Relaxed surfaces of SmOsGe (I4/mmm)

Miller indices refer to the conventional cell with roughly a = 4.2 Å, c = 13.8 Å. A slab's termination, or an adsorbate's site, needn't be the most stable one. Unless it was free, the lattice is the bulk crystal's, which may come from another functional.

A (001) slab (4 Ge, 4 Os and 4 Sm atoms), relaxed in r2SCAN:
12
Lattice="4.2165 0 0 0 4.2165 0 0 0 26.593" pbc="T T F"
Sm 0 0 7.774
Ge 2.108 2.108 8.269
Os 2.108 0 9.802
Os 0 2.108 9.802
Ge 2.108 2.108 11.323
Sm 0 0 11.877
Sm 2.108 2.108 14.716
Ge 0 0 15.269
Os 2.108 0 16.791
Os 0 2.108 16.791
Ge 0 0 18.324
Sm 2.108 2.108 18.819
